Relaxed structures: MgTiTeO6

In MgTiTeO6, every Mg atom was replaced by Ca, Zn or Cd. Each began in the structure of MgTiTeO6, and the atoms and the lattice relaxed within its symmetry.

MgTiTeO6 (P312), relaxed in r2SCAN:
{"group": "P312", "cell": {"a": 5.07, "c": 4.524}, "sites": [["Mg", "1a", 0, 0, 0], ["O", "6l", 0.3576, 0.0057, 0.7312], ["Te", "1f", "2/3", "1/3", 0.5], ["Ti", "1d", "1/3", "2/3", 0.5]]}

MgTiTeO6 (P312), relaxed in r2SCAN+D3(BJ):
{"group": "P312", "cell": {"a": 5.057, "c": 4.49}, "sites": [["Mg", "1a", 0, 0, 0], ["O", "6l", 0.3569, 0.0056, 0.7326], ["Te", "1f", "2/3", "1/3", 0.5], ["Ti", "1d", "1/3", "2/3", 0.5]]}

CaTiTeO6 (P312), relaxed in PBEsol:
{"group": "P312", "cell": {"a": 5.159, "c": 4.992}, "sites": [["Ca", "1a", 0, 0, 0], ["O", "6l", 0.3743, 0.004, 0.7149], ["Te", "1f", "2/3", "1/3", 0.5], ["Ti", "1d", "1/3", "2/3", 0.5]]}

ZnTiTeO6 (P312), relaxed in PBEsol:
{"group": "P312", "cell": {"a": 5.081, "c": 4.474}, "sites": [["O", "6l", 0.356, 0.0031, 0.7345], ["Te", "1f", "2/3", "1/3", 0.5], ["Ti", "1d", "1/3", "2/3", 0.5], ["Zn", "1a", 0, 0, 0]]}

CdTiTeO6 (P312), relaxed in r2SCAN+D3(BJ):
{"group": "P312", "cell": {"a": 5.151, "c": 4.77}, "sites": [["Cd", "1a", 0, 0, 0], ["O", "6l", 0.3725, 0.0056, 0.7212], ["Te", "1f", "2/3", "1/3", 0.5], ["Ti", "1d", "1/3", "2/3", 0.5]]}

CdTiTeO6 (P312), held on the lattice of MgTiTeO6, relaxed in r2SCAN:
{"group": "P312", "cell": {"a": 5.07, "c": 4.524}, "sites": [["Cd", "1a", 0, 0, 0], ["O", "6l", 0.3721, 0.005, 0.7316], ["Te", "1f", "2/3", "1/3", 0.5], ["Ti", "1d", "1/3", "2/3", 0.5]]}

CdTiTeO6 (P312), held on the lattice of MgTiTeO6, relaxed in PBEsol:
{"group": "P312", "cell": {"a": 5.075, "c": 4.531}, "sites": [["Cd", "1a", 0, 0, 0], ["O", "6l", 0.3707, 0.003, 0.7328], ["Te", "1f", "2/3", "1/3", 0.5], ["Ti", "1d", "1/3", "2/3", 0.5]]}
